Relaxed crystal structures

Li2FeCrO4 (P2/m), relaxed in r2SCAN+U:
{"group": "P2/m", "cell": {"a": 5.059, "b": 2.936, "c": 5.092, "beta": 109.27}, "sites": [["Cr", "1a", 0, 0, 0], ["Fe", "1e", 0.5, 0.5, 0], ["Li", "1f", 0, 0.5, 0.5], ["Li", "1g", 0.5, 0, 0.5], ["O", "2m", 0.2533, 0, 0.7699], ["O", "2n", 0.7633, 0.5, 0.7734]]}

Li2FeCrO4 (Pmm2), relaxed in r2SCAN+U:
{"group": "Pmm2", "cell": {"a": 2.935, "b": 3.999, "c": 6.071}, "sites": [["Cr", "1a", 0, 0, 0.632], ["Fe", "1d", 0.5, 0.5, 0.3444], ["Li", "1a", 0, 0, 0.0766], ["Li", "1d", 0.5, 0.5, 0.8802], ["O", "1b", 0, 0.5, 0.1368], ["O", "1b", 0, 0.5, 0.6004], ["O", "1c", 0.5, 0, 0.8471], ["O", "1c", 0.5, 0, 0.399]]}

Li2AlCrO4 (R-3m), relaxed in HSE06:
{"group": "R-3m", "cell": {"a": 2.838, "c": 28.614}, "sites": [["Cr", "3a", 0, 0, 0], ["Al", "3b", 0, 0, 0.5], ["Li", "6c", 0, 0, 0.2489], ["O", "6c", 0, 0, 0.3718], ["O", "6c", 0, 0, 0.1315]]}
